Relaxed point defects in GeZn2O4 (P4122)

Each is one defect in a periodic cell, named by the atoms that it adds and removes. Nearby atoms may have rearranged, and its site needn't be the most stable one. Unless it was free, the lattice is the bulk crystal's, which may come from another functional.

One interstitial H atom (Ge16HO64Zn32, charge +1), loosely relaxed in r2SCAN:
113
Lattice="5.9347 5.9347 -8.256 5.9347 -5.9347 -8.256 -5.9347 5.9347 -8.256" pbc="T T T"
O 5.813 4.576 -22.552
O 4.562 5.835 -20.798
O 7.285 3.158 -20.671
Ge 5.927 4.447 -20.652
O 4.562 3.165 -20.613
O 6.042 4.579 -18.743
Zn 1.516 2.976 -18.567
Zn 7.447 2.967 -18.587
O 2.762 4.585 -18.562
O 2.779 7.305 -18.595
Zn 1.533 8.917 -18.569
H 4.028 2.385 -17.608
Zn 4.45 4.659 -17.631
O 4.491 2.766 -16.818
O 1.365 6.046 -16.667
Ge 5.942 1.441 -16.537
Zn 8.874 1.542 -16.513
O 1.348 2.761 -16.473
O 7.223 2.781 -16.499
Zn 2.963 7.484 -16.504
O 1.36 8.715 -16.484
O 10.48 0.115 -16.364
O 4.532 0.139 -16.347
Zn 2.802 1.391 -16.309
O 4.569 6.075 -16.345
Zn 1.476 4.46 -15.482
Zn 7.403 4.465 -15.481
Zn 1.46 10.368 -15.465
O -0.129 1.366 -14.612
O 5.771 1.437 -14.638
O -0.114 7.296 -14.604
O 9.084 -1.361 -14.472
O 3.149 -1.348 -14.473
Ge 10.357 0.004 -14.452
O 3.18 4.543 -14.497
Ge 4.44 -0.005 -14.424
O 3.149 1.374 -14.36
O 9.064 1.364 -14.436
Ge 4.443 5.934 -14.442
O 3.153 7.286 -14.417
O 5.825 -1.331 -14.29
Zn 4.39 2.953 -14.301
O -0.113 4.563 -14.303
O 5.81 4.552 -14.288
Zn 1.419 1.48 -13.38
Zn 7.397 1.494 -13.418
Zn 1.472 7.415 -13.421
O -1.372 5.806 -12.559
O 4.572 -0.097 -12.531
O 4.572 5.831 -12.535
O 4.567 -2.77 -12.362
O 7.291 -2.772 -12.407
Zn 2.957 -1.528 -12.377
Ge 5.933 -1.489 -12.375
Zn 8.889 -1.519 -12.393
O -1.365 3.151 -12.367
O 1.366 3.164 -12.412
O 7.29 3.166 -12.408
Ge -0.004 4.433 -12.395
Zn 2.96 4.428 -12.372
Ge 5.942 4.461 -12.361
O 4.572 3.178 -12.295
O 1.358 -0.109 -12.229
O 7.285 -0.092 -12.234
O 1.36 5.823 -12.24
Zn -1.482 1.488 -11.351
Zn -1.468 7.386 -11.439
Zn 4.452 1.477 -11.322
O 6.04 -1.355 -10.474
O 0.106 4.566 -10.483
O 6.055 4.592 -10.467
O 2.766 -1.364 -10.294
Ge 1.491 0.005 -10.317
Ge 7.417 0.018 -10.323
O 2.769 1.365 -10.342
Zn 1.525 2.97 -10.319
O -3.147 4.593 -10.295
O 2.774 4.576 -10.29
Ge 1.492 5.927 -10.335
Ge -4.423 5.952 -10.322
O -3.108 7.332 -10.296
O 2.766 7.3 -10.341
O 6.056 -4.558 -10.168
O 0.1 1.366 -10.157
O 6.045 1.374 -10.16
O 0.096 7.27 -10.184
Zn 4.448 -1.469 -9.297
Zn -1.474 4.46 -9.292
Zn 4.459 4.455 -9.292
O 1.353 0.112 -8.41
O -4.613 6.019 -8.412
O 1.347 6.03 -8.411
Ge 5.886 -4.436 -8.268
O 4.544 -3.15 -8.296
Zn 2.968 1.531 -8.256
Ge 5.933 1.496 -8.252
O -1.358 2.798 -8.267
O 4.574 2.782 -8.285
Ge 0.005 1.515 -8.247
O 1.367 2.785 -8.227
O 4.567 0.111 -8.11
Zn 1.481 4.447 -7.215
O -0.11 1.366 -6.341
Zn 4.391 -2.967 -6.195
O 3.146 -1.365 -6.23
Ge 4.437 -0.008 -6.21
O 3.158 1.36 -6.168
Zn -1.541 2.965 -6.183
Zn 4.399 2.968 -6.199
Zn 1.481 1.491 -5.168
Zn 2.964 -1.535 -4.137
O 1.378 -0.087 -3.968
Zn -1.483 1.488 -3.091

One interstitial H atom (Ge16HO64Zn32, charge -1), loosely relaxed in r2SCAN:
113
Lattice="5.9347 5.9347 -8.256 5.9347 -5.9347 -8.256 -5.9347 5.9347 -8.256" pbc="T T T"
Ge 4.445 5.92 -22.694
O 5.82 4.55 -22.533
O 4.566 5.82 -20.798
O 4.558 3.13 -20.625
O 7.269 3.143 -20.632
Ge 5.901 4.425 -20.606
Zn 4.462 7.404 -19.61
O 2.751 4.613 -18.757
O 5.977 4.566 -18.691
O 2.78 7.31 -18.618
Zn 1.552 8.91 -18.574
Zn 1.536 3 -18.545
Zn 7.425 2.957 -18.541
Zn 4.31 4.45 -17.477
O 1.333 6.089 -16.71
Ge 5.955 1.443 -16.483
Zn 8.902 1.505 -16.507
Zn 2.968 1.59 -16.508
O 1.289 2.704 -16.497
O 4.648 2.704 -16.514
O 7.32 2.745 -16.459
H 2.971 4.258 -16.509
Zn 2.969 7.432 -16.508
O 1.369 8.721 -16.491
O 10.5 0.074 -16.356
O 4.567 0.072 -16.338
O 4.602 6.089 -16.305
Zn 7.423 4.439 -15.475
Zn 1.628 4.451 -15.541
Zn 1.471 10.384 -15.475
O -0.114 1.329 -14.603
O 5.827 1.33 -14.579
O -0.098 7.297 -14.617
O 3.128 -1.359 -14.451
O 9.087 -1.377 -14.483
Zn 4.399 3.001 -14.471
Ge -1.457 5.918 -14.465
Ge 4.417 0.001 -14.44
O 9.101 1.349 -14.419
O 3.148 1.374 -14.415
Ge 4.455 5.956 -14.395
O 3.153 7.311 -14.395
O 5.795 -1.381 -14.284
O -0.043 4.566 -14.324
O 3.184 4.615 -14.259
O 5.854 4.582 -14.279
Zn 1.469 1.461 -13.41
Zn 7.415 1.489 -13.426
Zn 1.472 7.403 -13.403
O -1.334 5.812 -12.555
Zn 8.86 -1.548 -12.455
O 4.523 -0.122 -12.533
O 4.645 5.85 -12.493
O 7.254 -2.793 -12.412
Zn 2.934 -1.533 -12.367
Ge 5.903 -1.5 -12.377
O -1.334 3.143 -12.381
O 1.377 3.131 -12.39
O 7.334 3.16 -12.419
Zn -2.934 4.402 -12.391
Ge 0.034 4.425 -12.41
Ge 5.967 4.436 -12.38
O 4.535 -2.775 -12.339
O 7.223 -0.084 -12.266
O 4.616 3.142 -12.347
Zn 3.009 4.386 -12.305
O 1.333 -0.123 -12.202
O 1.369 5.82 -12.215
Zn 4.441 1.467 -11.357
Zn -1.47 7.397 -11.349
O 6.015 -1.355 -10.478
O 0.117 4.549 -10.483
O 6.072 4.555 -10.473
Ge 7.414 0.018 -10.365
O 2.743 -1.378 -10.269
Ge 1.458 -0.016 -10.293
O 2.764 1.342 -10.337
Zn 1.515 2.948 -10.309
O -3.128 4.576 -10.307
O 2.783 4.557 -10.275
Ge -4.418 5.935 -10.318
Ge 1.491 5.921 -10.318
O -3.148 7.308 -10.341
O 2.77 7.284 -10.336
O 6.034 1.391 -10.196
O 0.113 7.264 -10.154
O 0.098 1.363 -10.14
Zn 4.445 -1.497 -9.284
Zn 4.48 4.438 -9.3
Zn -1.469 4.451 -9.286
O 1.366 0.106 -8.388
O -4.566 6.008 -8.42
O 1.369 6.008 -8.401
Ge 5.915 -4.491 -8.273
O 4.549 -3.189 -8.297
Zn 2.968 1.507 -8.251
Ge 5.94 1.499 -8.28
O -1.368 2.788 -8.269
O 4.57 2.771 -8.286
Ge -0.006 1.5 -8.219
O 1.365 2.771 -8.215
O 4.569 0.104 -8.114
Zn 1.452 4.439 -7.198
O -0.098 1.392 -6.304
Zn 4.443 -2.976 -6.214
O 3.19 -1.377 -6.232
O 3.173 1.342 -6.165
Zn 4.42 2.949 -6.193
Zn -1.553 2.974 -6.186
Zn 1.497 1.466 -5.146
O 1.412 -0.121 -3.968
Zn -1.481 1.489 -3.077
O 0.109 1.333 -1.923
